Relaxed surfaces of MgNi2O3 (Immm)

Miller indices refer to the conventional cell with roughly a = 3.0 Å, b = 4.2 Å, c = 8.8 Å. A slab's termination, or an adsorbate's site, needn't be the most stable one. Unless it was free, the lattice is the bulk crystal's, which may come from another functional.

A (010) slab (10 Mg, 20 Ni and 30 O atoms), relaxed in r2SCAN+U:
60
Lattice="2.9699 0 0 0 17.7084 0 0 0 22.7002" pbc="T T F"
O 1.485 1.476 7.15
O 1.485 7.379 7.147
O 1.485 10.33 7.15
O 1.485 16.233 7.147
Mg 0 0.001 7.216
Ni 0 2.952 7.186
O 1.485 4.428 7.177
Ni 0 5.904 7.19
Mg 0 8.855 7.216
Ni 0 11.806 7.186
O 1.485 13.282 7.177
Ni 0 14.758 7.19
Ni 1.485 1.482 9.247
Ni 1.485 7.367 9.243
Ni 1.485 10.336 9.247
Ni 1.485 16.221 9.243
O 0 2.955 9.254
Mg 1.485 4.424 9.256
O 0 5.893 9.259
O 0 8.851 9.27
O 0 11.81 9.254
Mg 1.485 13.279 9.256
O 0 14.747 9.259
O 0 17.706 9.27
Ni 0 2.937 11.349
O 1.485 7.376 11.348
Ni 0 11.792 11.349
O 1.485 16.23 11.348
O 1.485 1.471 11.352
O 1.485 4.423 11.35
Ni 0 5.909 11.351
Mg 0 8.85 11.35
O 1.485 10.325 11.352
O 1.485 13.278 11.35
Ni 0 14.763 11.351
Mg 0 17.705 11.35
O 0 2.954 13.441
Mg 1.485 4.422 13.444
O 0 5.891 13.446
O 0 8.849 13.43
O 0 11.808 13.441
Mg 1.485 13.276 13.444
O 0 14.745 13.446
O 0 17.704 13.43
Ni 1.485 1.479 13.457
Ni 1.485 7.365 13.453
Ni 1.485 10.334 13.457
Ni 1.485 16.219 13.453
Ni 0 2.942 15.51
O 1.485 4.419 15.523
Ni 0 5.895 15.514
Mg 0 8.846 15.484
Ni 0 11.797 15.51
O 1.485 13.273 15.523
Ni 0 14.749 15.514
Mg 0 17.7 15.484
O 1.485 1.468 15.553
O 1.485 7.371 15.551
O 1.485 10.322 15.553
O 1.485 16.225 15.551

A (103) slab (10 Mg, 20 Ni and 30 O atoms), relaxed in r2SCAN+U:
60
Lattice="6.6192 0 0 2.645 7.9479 0 0 0 22.7036" pbc="T T F"
O 6.613 0.003 7.164
Mg 4.624 0.665 7.192
O 2.63 1.328 7.169
Ni 0.663 1.989 7.203
O 5.282 2.653 7.151
Ni 3.286 3.317 7.196
O 7.935 3.977 7.164
Mg 5.947 4.639 7.192
O 3.953 5.302 7.169
Ni 1.985 5.963 7.203
O 6.604 6.627 7.151
Ni 4.609 7.291 7.196
Ni 6.587 0.006 9.249
Ni 5.273 2.654 9.249
Ni 7.91 3.98 9.249
Ni 6.596 6.628 9.249
O 4.605 0.671 9.261
Mg 2.624 1.329 9.255
O 7.258 1.988 9.262
O 3.281 3.318 9.26
O 5.927 4.645 9.261
Mg 3.947 5.303 9.255
O 8.581 5.962 9.262
O 4.604 7.292 9.26
Ni 4.589 0.671 11.346
O 2.604 1.337 11.348
Ni 5.912 4.645 11.346
O 3.927 5.311 11.348
O 6.581 0.009 11.352
Mg 7.242 1.996 11.352
O 5.26 2.654 11.356
Ni 3.275 3.32 11.357
O 7.903 3.983 11.352
Mg 8.564 5.969 11.352
O 6.583 6.628 11.356
Ni 4.598 7.294 11.357
O 4.583 0.673 13.443
O 7.226 2.003 13.442
Mg 5.24 2.662 13.449
O 3.26 3.32 13.442
O 5.906 4.647 13.443
O 8.548 5.977 13.442
Mg 6.563 6.636 13.449
O 4.582 7.294 13.442
Ni 6.574 0.011 13.454
Ni 2.591 1.337 13.455
Ni 7.897 3.985 13.454
Ni 3.914 5.311 13.455
O 6.548 0.014 15.54
Ni 4.578 0.674 15.507
Ni 7.202 2.002 15.501
O 5.235 2.663 15.534
Mg 3.24 3.327 15.512
O 7.871 3.988 15.54
Ni 5.901 4.648 15.507
Ni 8.525 5.976 15.501
O 6.557 6.637 15.534
Mg 4.563 7.3 15.512
O 2.583 1.338 15.553
O 3.906 5.312 15.553
